Relaxed structures: amorphous Ge22Sb22Se34Te22

A learned potential made each cell by melting and quenching, and DFT then relaxed it at 0 K.

A cell of the glass, with its volume free (Ge22Sb22Se34Te22), relaxed in r2SCAN+rVV10:
100
Lattice="14.6996 0 0 0 14.6996 0 0 0 14.6996" pbc="T T T"
Sb 11.851 6.524 0.001
Se 7.468 13.852 0.02
Se 12.448 10.252 0.126
Sb 9.529 12.202 0.203
Te 13.958 4.464 0.329
Sb 3.086 5.06 0.405
Se 3.319 2.219 0.579
Ge 14.256 11.835 0.77
Se 6.825 10.139 0.932
Te 5.781 5.627 1.174
Sb 5.599 12.446 1.201
Sb 11.379 2.76 1.345
Te 2.429 13.825 2.142
Se 0.08 7.756 2.197
Te 9.048 1.359 2.512
Se 9.656 8.254 2.561
Sb 2.049 2.192 2.719
Ge 14.696 5.416 2.662
Se 9.616 12.025 2.88
Ge 8.124 10.067 2.959
Se 2.338 4.998 3.093
Te 3.66 10.111 3.087
Te 10.92 4.959 3.186
Te 13.227 1.667 3.416
Ge 11.084 14.406 3.427
Se 12.766 10.579 3.514
Te 6.466 13.386 3.784
Sb 1.526 11.694 4.012
Se 4.328 1.97 4.121
Ge 14.038 8.728 4.228
Ge 3.999 14.262 4.207
Ge 10.982 9.176 4.336
Sb 8.767 3.328 4.607
Sb 13.243 4.278 4.683
Se 6.258 7.587 4.665
Sb 3.22 8.105 5.076
Se 12.388 7.426 5.343
Ge 7.314 9.722 5.303
Se 4.678 4.905 5.638
Ge 5.566 11.515 5.71
Se 0.947 9.414 5.831
Te 10.29 14.243 5.953
Se 0.647 14.447 6.092
Sb 2.927 12.905 6.311
Se 6.937 1.708 6.395
Sb 10.923 2.181 6.41
Sb 9.985 10.633 6.389
Sb 4.466 2.658 6.888
Se 1.029 3.248 7.001
Se 8.549 5.25 6.975
Sb 6.164 6.485 7.056
Te 4.174 9.37 7.462
Te 7.284 12.293 7.641
Se 9.97 8.39 7.674
Te 12.412 11.406 7.746
Se 1.476 6.689 7.818
Ge 0.685 1.081 8.017
Ge 7.733 3.274 8.052
Sb 5.194 13.959 8.638
Sb 12.78 8.824 8.712
Ge 0.433 4.808 8.777
Te 12.51 4.87 8.803
Te 9.8 2.182 9.061
Se 13.301 0.846 9.175
Se 5.746 3.852 9.224
Sb 7.793 9.201 9.243
Sb 2.624 8.126 9.649
Te 0.71 10.258 9.635
Te 2.641 0.935 9.707
Se 8.386 6.764 10.247
Te 4.187 11.836 10.191
Ge 13.235 2.906 10.431
Se 9.377 10.866 10.535
Se 6.784 0.332 10.55
Te 0.855 3.874 11.145
Sb 11.083 8.641 11.139
Ge 5.308 2.258 11.394
Se 12.904 12.452 11.559
Te 5.858 9.188 11.747
Sb 2 13.615 11.824
Ge 10.444 4.667 11.883
Ge 5.944 13.051 12.065
Se 12.444 6.372 12.159
Ge 0.378 9.682 12.204
Se 11.823 2.598 12.261
Se 4.138 5.604 12.345
Ge 7.512 7.264 12.4
Se 1.077 7.377 12.375
Ge 12.71 10.256 12.481
Se 7.223 3.193 12.713
Ge 8.074 10.624 12.733
Se 4.123 14.364 13.142
Te 0.359 0.714 13.447
Ge 6.323 5.3 13.353
Se 9.124 8.427 13.709
Ge 13.42 13.436 13.719
Sb 3.285 7.764 13.751
Te 1.74 11.075 13.921
Se 9.872 4.838 14.415
Te 11.094 14.511 14.398

A cell of the glass, with its volume free (Ge22Sb22Se34Te22), relaxed in r2SCAN+rVV10:
100
Lattice="14.5565 0 0 0 14.5565 0 0 0 14.5565" pbc="T T T"
Ge 9.286 11.916 0.035
Se 11.817 2.607 0.123
Sb 0.546 4.802 0.063
Te 14.411 0.305 0.523
Te 5.262 0.849 0.678
Sb 6.114 3.541 0.744
Te 12.284 7.455 0.658
Ge 0.151 8.332 0.965
Sb 1.84 2.397 1.145
Se 5.054 8.068 1.068
Ge 9.864 1.188 1.296
Ge 1.233 12.721 1.271
Se 8.426 6.786 1.864
Te 1.656 6.488 2.163
Te 10.196 10.869 2.232
Te 14.454 10.658 2.317
Sb 6.106 12.293 2.664
Ge 13.554 5.301 2.768
Ge 6.501 7.845 3.064
Se 7.805 14.215 3.138
Te 7.426 3.327 3.242
Se 3.692 3.849 3.236
Ge 7.688 10.166 3.157
Se 11.786 14.549 3.281
Te 2.144 13.933 3.422
Te 10.921 4.099 3.49
Ge 9.964 6.519 3.669
Sb 11.824 8.431 3.746
Ge 5.664 5.226 3.996
Te 0.054 3.044 4.078
Se 3.786 9.978 4.282
Sb 9.837 12.985 4.387
Ge 14.123 12.83 4.747
Sb 4.947 0.894 4.82
Se 13.448 6.722 4.862
Ge 1.323 9.225 4.856
Ge 3.154 12.145 5.093
Ge 12.053 1.24 5.391
Se 8.037 10.676 5.518
Sb 2.468 3.921 5.582
Ge 12.53 3.766 5.704
Se 8.618 6.802 5.729
Se 12.096 11.276 5.819
Sb 10.155 9.255 6.209
Se 4.991 13.159 6.2
Se 2.892 1.482 6.315
Se 1.211 11.426 6.337
Sb 6.993 2.254 6.392
Se 2.505 7.377 6.374
Se 13.863 0.032 6.496
Ge 4.673 8.676 6.528
Te 5.502 4.613 6.632
Te 9.962 0.28 6.832
Ge 9.818 6.152 7.748
Se 11.997 7.228 7.941
Sb 11.8 12.817 7.888
Se 9.996 3.851 8.104
Te 0.325 4.779 8.11
Se 3.943 10.195 8.376
Ge 1.643 13.915 8.8
Sb 1.735 7.137 8.943
Se 9.939 11.082 8.928
Sb 7.609 13.651 8.859
Te 6.149 1.532 9.029
Ge 0.02 2.367 9.375
Se 8.317 6.844 9.42
Se 13.712 10.387 9.504
Sb 6.082 9.671 9.749
Se 2.365 1.622 9.787
Te 4.154 5.974 9.758
Ge 12.677 5.037 10.062
Sb 11.996 8.518 10.279
Se 13.979 14.082 10.329
Sb 8.592 4.411 10.419
Se 3.031 12.82 10.477
Se 10.585 1.648 10.573
Ge 10.437 12.134 11.025
Te 6.391 12.202 10.951
Ge 12.957 12.056 11.089
Se 13.816 6.929 11.239
Sb 8.883 14.338 11.358
Se 13.959 3.284 11.662
Se 10.529 5.421 11.931
Sb 2.517 0.209 12.111
Se 4.851 9.249 12.093
Sb 12.462 1.218 12.33
Sb 1.45 10.613 12.301
Ge 4.092 6.611 12.355
Te 5.247 0.994 12.464
Te 6.696 5.839 12.661
Te 9.96 10.219 12.721
Se 13.71 11.368 13.253
Te 2.871 3.735 13.373
Se 1.59 8.39 13.648
Sb 6.804 8.555 13.808
Se 8.283 2.66 13.962
Te 3.116 12.095 14.176
Se 10.602 13.873 14.308
Sb 10.071 4.574 14.366
Te 6.686 11.96 14.479

A cell of the glass, with its volume free (Ge22Sb22Se34Te22), relaxed in r2SCAN+rVV10:
100
Lattice="14.627 0 0 0 14.627 0 0 0 14.627" pbc="T T T"
Te 13.337 6.407 0.159
Te 5.863 8.84 0.174
Se 12.306 13.377 0.169
Se 4.774 1.005 0.426
Te 9.112 1.342 0.412
Ge 14.57 3.396 0.656
Sb 2.636 6.118 0.84
Ge 12.13 1.085 0.851
Se 4.89 4.813 1.185
Ge 3.471 2.835 1.315
Te 9.494 7.079 1.28
Te 0.426 0.911 1.757
Se 0.336 11.753 1.815
Ge 9.413 4.178 1.933
Se 8.702 11.048 2.047
Ge 0.22 9.259 2.153
Se 3.323 7.956 2.514
Ge 11.963 6.776 2.557
Te 11.94 3.804 2.746
Te 12.187 9.728 2.676
Se 3.987 11.105 2.903
Te 1.056 4.942 2.97
Sb 6.368 13.267 3.043
Ge 2.363 12.983 3.055
Ge 2.031 2.454 3.384
Ge 7.257 9.51 3.372
Se 8.203 0.417 3.794
Sb 5.256 6.8 3.794
Sb 6.463 2.491 4.104
Se 8.51 4.336 4.374
Te 4.398 0.077 4.595
Se 4.225 4.559 4.771
Te 0.909 9.371 4.834
Se 6.855 11.489 5.022
Te 9.135 8.397 5.081
Ge 4.595 10.593 5.139
Ge 12.882 9.388 5.207
Se 12.775 1.162 5.335
Te 10.337 12.188 5.313
Ge 12.145 3.639 5.422
Sb 1.035 12.175 5.389
Te 12.618 6.804 5.559
Se 4.778 8.341 5.916
Ge 9.8 3.348 6.349
Ge 0.057 3.763 6.258
Sb 9.333 14.507 6.705
Sb 7.675 6.546 6.904
Te 6.515 2.564 6.985
Te 2.571 2.021 7.084
Te 3.247 11.703 7.074
Ge 4.243 4.226 7.246
Se 1.066 6.018 7.223
Sb 12.396 11.336 7.162
Sb 8.728 10.201 7.342
Sb 5.11 0.01 7.451
Ge 13.041 0.825 7.66
Se 9.799 5.382 7.796
Se 7.41 13.337 8.092
Se 14.533 9.401 8.224
Sb 13.511 7.003 8.342
Se 0.273 14.144 8.29
Se 10.935 9.708 8.572
Te 13.477 3.212 8.683
Se 7.616 8.221 8.856
Te 11.129 14.238 8.896
Sb 2.762 6.356 9.364
Sb 1.432 1.721 9.633
Se 6.184 4.207 9.825
Sb 1.841 12.035 10.436
Se 2.548 4.121 10.588
Ge 0.389 9.672 10.633
Sb 8.461 5.116 10.809
Te 5.195 9.976 10.783
Te 3.718 14.562 10.859
Te 0.58 7.088 11.113
Se 10.205 3.075 11.183
Se 6.848 1.021 11.534
Sb 7.396 13.07 11.526
Te 11.14 6.727 11.722
Se 13.054 10.584 11.764
Se 9.962 13.821 12.021
Sb 5.111 4.162 12.209
Se 4.237 6.639 12.22
Sb 6.556 7.888 12.264
Ge 3.318 10.846 12.283
Sb 14.318 12.805 12.277
Ge 9.008 1.395 12.436
Se 9.14 10.154 12.751
Se 12.927 2.437 13.332
Se 7.485 4.933 13.256
Sb 2.683 0.413 13.621
Sb 11.323 4.537 13.617
Se 1.898 9.42 13.641
Se 2.153 3.277 13.916
Sb 11.218 8.451 13.995
Se 6.737 12.803 14.029
Ge 1.191 11.645 14.229
Se 3.506 12.414 14.224
Ge 7.692 10.648 14.524
Ge 9.886 13.242 14.547

A cell of the glass, with its volume free (Ge22Sb22Se34Te22), relaxed in r2SCAN+rVV10:
100
Lattice="14.5751 0 0 0 14.5751 0 0 0 14.5751" pbc="T T T"
Te 4.277 6.215 0.104
Te 14.115 3.377 0.178
Ge 2.371 2.864 0.385
Te 1.695 9.447 0.614
Se 5.786 3.1 1.022
Sb 8.076 5.979 1.039
Se 10.599 6.781 0.964
Se 12.975 9.774 1.188
Sb 12.358 13.133 1.243
Ge 2.098 6.125 1.517
Se 9.834 12.423 1.483
Se 2.466 0.624 1.589
Se 5.819 9.172 1.724
Sb 5.78 0.769 2.107
Sb 10.426 9.889 2.135
Sb 5.627 11.77 2.09
Se 8.458 0.972 2.496
Se 10.749 3.54 2.743
Se 2.181 3.967 2.701
Ge 2.241 8.225 2.83
Se 13.694 5.967 2.941
Ge 14.189 3.524 2.975
Se 12.112 0.505 3.054
Ge 11.306 5.83 3.05
Ge 13.704 10.347 3.373
Se 0.337 12.463 3.511
Ge 4.421 8.96 3.794
Se 3.75 11.334 3.786
Te 5.744 5.671 4.046
Te 8.023 9.095 4.24
Sb 9.491 13.87 4.27
Sb 8.703 3.14 4.35
Se 5.049 1.71 4.459
Se 0.591 8.859 4.507
Se 11.597 10.508 4.454
Ge 13.646 14.15 4.64
Se 6.952 13.036 5.045
Sb 3.284 14.36 4.966
Ge 10.888 6.664 5.432
Te 0.863 1.254 5.589
Sb 3.679 4.657 5.612
Ge 5.822 7.915 5.69
Se 9.634 1.358 5.961
Se 13.109 6.32 6.327
Se 9.847 4.698 6.467
Sb 9.631 8.844 6.521
Te 2.885 7.213 6.613
Ge 6.612 0.364 6.748
Ge 7.888 11.409 6.778
Te 12.239 13.51 6.756
Sb 12.349 3.935 7.01
Sb 0.171 11.914 7.426
Te 4.091 14.03 7.605
Te 5.533 4.061 7.716
Se 8.113 7.132 7.734
Te 5.513 10.438 7.715
Te 12.813 10.017 8.076
Se 8.404 13.538 8.175
Ge 13.595 0.957 8.269
Se 2.074 10.114 8.51
Te 1.405 3.349 8.867
Sb 4.136 6.452 9.15
Se 12.477 5.027 9.332
Sb 6.425 8.343 9.428
Sb 0.204 8.431 9.38
Sb 4.039 2.388 9.509
Te 0.484 13.639 9.698
Se 11.593 1.307 9.849
Se 8.907 10.418 9.805
Se 8.222 4.974 10.221
Ge 8.015 12.553 10.311
Te 7.169 1.462 10.539
Se 5.648 12.432 10.7
Ge 12.517 3.232 10.904
Te 11.305 7.854 10.864
Sb 2.261 10.933 11.062
Te 3.772 8.534 11.362
Sb 0.609 3.122 11.636
Se 14.571 9.813 11.611
Te 4.469 4.334 11.71
Ge 9.627 6.105 11.814
Ge 10.07 9.934 11.818
Ge 7.017 3.71 11.907
Te 0.966 5.888 11.92
Sb 9.493 14.092 12.029
Ge 5.894 14.326 12.119
Ge 14.346 0.072 12.272
Te 11.464 12 12.441
Se 3.739 0.716 12.563
Te 11.141 4.281 12.963
Sb 7.576 7.299 13.102
Se 0.787 12.82 13.615
Se 8.625 9.594 13.694
Te 12.18 0.573 13.844
Se 7.505 13.917 13.837
Ge 4.146 8.879 14.192
Se 4.385 12.048 14.306
Ge 2.848 13.829 14.256
Sb 8.179 3.3 14.361
Sb 14.436 6.236 14.57

A cell of the glass, with its volume free (Ge22Sb22Se34Te22), relaxed in r2SCAN+rVV10:
100
Lattice="14.5183 0 0 0 14.5183 0 0 0 14.5183" pbc="T T T"
Se 13.772 0.118 0.189
Se 2.244 8.17 0.304
Sb 8.035 3.428 0.413
Ge 1.098 5.996 0.383
Ge 5.492 0.451 0.46
Te 8.269 9.009 0.643
Te 10.76 11.584 0.578
Sb 4.212 3.753 0.663
Sb 5.642 7.851 0.759
Ge 9.045 13.515 0.832
Te 0.648 11.626 1.039
Sb 12.599 8.027 1.321
Se 4.028 13.344 1.33
Se 1.922 2.091 1.602
Te 10.128 1.166 1.775
Ge 0.513 9.132 1.752
Se 6.072 1.97 2.184
Sb 8.527 5.663 2.241
Se 4.861 10.05 2.263
Te 11.884 4.204 2.4
Ge 7.141 10.544 2.425
Se 1.298 5.723 2.72
Se 7.726 12.865 2.695
Ge 2.601 0.084 2.848
Se 6.069 6.33 2.833
Ge 0.46 13.011 3.516
Ge 1.157 3.325 3.632
Sb 12.928 6.465 3.802
Ge 1.273 9.256 4.156
Se 12.356 11.563 4.171
Te 10.446 8.061 4.333
Sb 4.56 0.942 4.544
Te 3.792 3.671 4.528
Se 8.482 4.565 4.643
Se 2.076 11.418 4.614
Sb 10.772 2.946 4.718
Ge 7.358 10.326 4.906
Se 2.896 7.696 5.038
Te 13.471 1.111 5.112
Se 5.756 12.134 5.316
Se 8.493 0.334 5.427
Se 14.081 8.551 5.675
Ge 11.906 9.836 5.942
Ge 4.244 9.949 5.922
Sb 11.908 13.35 6.003
Se 9.154 11.314 6.203
Ge 9.568 6.278 6.281
Te 6.579 8.299 6.38
Te 11.856 4.809 6.499
Te 2.656 14.457 6.576
Se 0.928 4.878 6.78
Ge 7.493 13.195 6.891
Se 6.655 3.14 7.079
Ge 8.948 1.935 7.21
Ge 1.717 7.352 7.278
Sb 3.19 3.695 7.44
Se 13.909 12.668 7.557
Sb 14.316 0.702 7.912
Te 4.207 6.257 8.24
Sb 8.741 9.457 8.243
Sb 4.431 13.217 8.408
Te 3.195 10.481 8.489
Se 11.844 1.425 8.626
Ge 5.765 1.551 8.846
Ge 7.028 4.944 8.847
Te 11.986 7.281 8.805
Sb 14.281 4.568 9.392
Te 8.215 0.454 9.514
Te 9.78 4.222 9.6
Te 10.737 11.458 9.565
Te 7.015 11.154 9.731
Sb 12.986 9.713 9.857
Ge 5.171 9.152 10.005
Se 2.052 3.407 10.132
Se 5.858 3.412 10.526
Se 0.692 6.741 10.52
Se 3.557 14.223 10.671
Ge 12.494 1.356 10.886
Te 8.443 7.793 10.946
Se 14.123 14.108 10.901
Sb 3.041 5.733 11.014
Ge 10.764 6.337 11.142
Sb 8.457 2.607 11.493
Se 1.134 10.844 11.781
Se 13.364 3.306 11.852
Sb 9.427 10.315 11.907
Ge 2.547 8.862 12.158
Se 10.665 0.751 12.311
Se 4.709 9.937 12.35
Te 12.076 9.201 12.489
Sb 2.827 12.639 12.701
Sb 1.093 0.572 12.844
Se 4.467 1.878 13.374
Te 7.297 13.835 13.431
Se 2.062 4.411 13.501
Se 10.07 4.445 13.54
Te 6.303 5.294 13.55
Sb 13.091 12.304 13.619
Se 13.443 6.298 14.093
Sb 11.717 2.453 14.161

A cell of the glass, with its volume free (Ge22Sb22Se34Te22), relaxed in r2SCAN+rVV10:
100
Lattice="14.5428 0 0 0 14.5428 0 0 0 14.5428" pbc="T T T"
Te 13.512 0.995 0.024
Se 5.786 14.185 0.119
Ge 11.384 6.745 0.177
Te 0.555 8.725 0.531
Ge 3.476 0.248 0.588
Te 3.87 10.527 0.638
Ge 11.622 12.969 0.636
Sb 0.682 3.246 0.763
Ge 12.79 9.951 0.774
Te 3.665 2.735 1.238
Te 12.587 4.777 1.423
Se 11.148 8.553 1.716
Sb 8.065 4.068 2.049
Te 10.124 1.984 2.119
Se 9.622 12.078 2.068
Se 13.194 11.776 2.21
Te 2.021 13.738 2.479
Se 1.636 5.593 2.742
Sb 7.852 14.226 2.665
Se 5.829 6.134 3.11
Te 14.219 2.221 3.191
Sb 13.83 6.643 3.307
Se 8.422 8.723 3.442
Se 5.665 12.924 3.487
Se 6.6 2.349 3.622
Sb 3.199 7.616 3.612
Sb 3.578 0.976 4.092
Te 9.662 5.396 4.051
Te 0.923 9.396 4.235
Ge 10.444 12.086 4.406
Se 5.152 9.738 4.67
Sb 10.471 2.815 4.822
Ge 4.822 4.672 4.887
Ge 6.862 7.61 4.921
Sb 1.639 3.08 4.982
Ge 6.996 11.683 5.047
Se 0.332 12.834 5.041
Ge 2.725 11.627 5.068
Se 8.862 13.887 5.084
Ge 9.131 10.106 5.314
Te 11.685 8.837 5.587
Ge 7.83 2.644 5.676
Te 13.655 5.391 5.871
Se 3.485 6.681 6.019
Ge 12.41 12.981 6.005
Se 3.485 14.066 6.372
Se 6.768 4.67 6.548
Se 0.201 1.795 6.787
Ge 1.148 14.197 6.799
Sb 11.169 6.388 6.95
Sb 0.647 8.983 7.005
Ge 13.019 10.667 7.069
Sb 4.962 9.217 7.191
Se 6.99 1.082 7.289
Se 2.651 10.662 7.564
Ge 5.125 2.714 7.74
Te 6.288 11.783 7.702
Ge 8.816 10.606 8.026
Te 11.581 3.044 8.106
Te 10.261 13.694 8.13
Se 1.991 4.148 8.51
Se 8.294 8.195 8.626
Te 0.48 13.161 9.087
Se 12.337 6.843 9.242
Se 12.216 10.168 9.282
Sb 9.442 1.638 9.527
Se 3.876 0.865 9.624
Se 6.266 3.606 9.878
Ge 2.018 2.343 10.096
Ge 11.754 4.705 10.101
Sb 5.426 6.157 10.087
Sb 14.178 1.138 10.192
Sb 11.585 12.461 10.316
Ge 2.843 5.388 10.361
Te 1.129 7.314 10.758
Te 5.053 9.452 10.765
Se 9.514 4.687 10.895
Te 7.075 14.287 10.917
Sb 9.402 8.464 10.951
Te 9.027 11.309 10.984
Se 13.447 3.942 11.576
Se 10.839 1.043 11.739
Sb 5.26 1.861 11.656
Se 1.672 10.773 11.853
Se 2.677 3.66 12.049
Ge 7.027 8.549 12.325
Sb 2.985 8.668 12.627
Sb 0.119 14.046 12.559
Se 12.36 7.366 12.651
Ge 14.354 5.901 12.9
Te 5.866 6.203 12.86
Se 2.736 14.334 12.892
Sb 8.759 0.339 13.157
Ge 10.056 3.908 13.222
Sb 5.38 11.941 13.277
Se 11.929 11.092 13.464
Se 7.804 2.736 13.582
Sb 1.284 11.395 14.344
Se 9.14 6.036 14.378
Te 7.329 10.144 14.411
